Relaxed surfaces of ScTaO4 (I41md)

Miller indices refer to the conventional cell with roughly a = 6.7 Å, c = 6.3 Å. A slab's termination, or an adsorbate's site, needn't be the most stable one. Unless it was free, the lattice is the bulk crystal's, which may come from another functional.

A (100) slab (32 O, 8 Sc and 8 Ta atoms), relaxed in r2SCAN:
48
Lattice="6.288 0 0 0 6.7284 0 0 0 27.662" pbc="T T F"
O 0.175 3.364 7.306
O 3.122 3.364 7.447
Ta 1.569 3.364 8.463
Sc 4.814 3.364 8.514
O 4.934 1.245 8.611
O 4.934 5.483 8.611
O 1.558 1.277 8.651
O 1.558 5.451 8.651
Sc 3.261 0 8.916
Ta 0.061 0 9.017
O 0.168 3.364 9.955
O 3.209 3.364 10.066
O 0.016 0 10.868
O 3.334 0 10.876
Sc 0.088 3.364 11.933
Ta 3.165 3.364 11.94
O 4.71 2.014 12.149
O 1.752 2.061 12.096
O 1.752 4.668 12.096
O 4.71 4.714 12.149
Sc 1.661 0 12.277
Ta 4.712 0 12.334
O 3.298 0 13.539
O 6.269 0 13.5
O 0.154 3.364 14.123
O 3.125 3.364 14.162
Ta 1.568 3.364 15.328
Sc 4.806 3.364 15.385
O 1.566 1.35 15.513
O 1.566 5.379 15.513
O 4.896 1.304 15.566
O 4.896 5.425 15.566
Ta 0.021 0 15.722
Sc 3.232 0 15.729
O 0.19 3.364 16.786
O 3.16 3.364 16.794
O 0.065 0 17.596
O 3.312 0 17.707
Ta 3.205 3.364 18.645
Sc 0.117 3.364 18.746
O 4.702 2.087 19.011
O 4.702 4.641 19.011
Sc 1.67 0 19.148
O 1.79 2.119 19.051
O 1.79 4.609 19.051
Ta 4.713 0 19.199
O 6.266 0 20.215
O 3.319 0 20.356
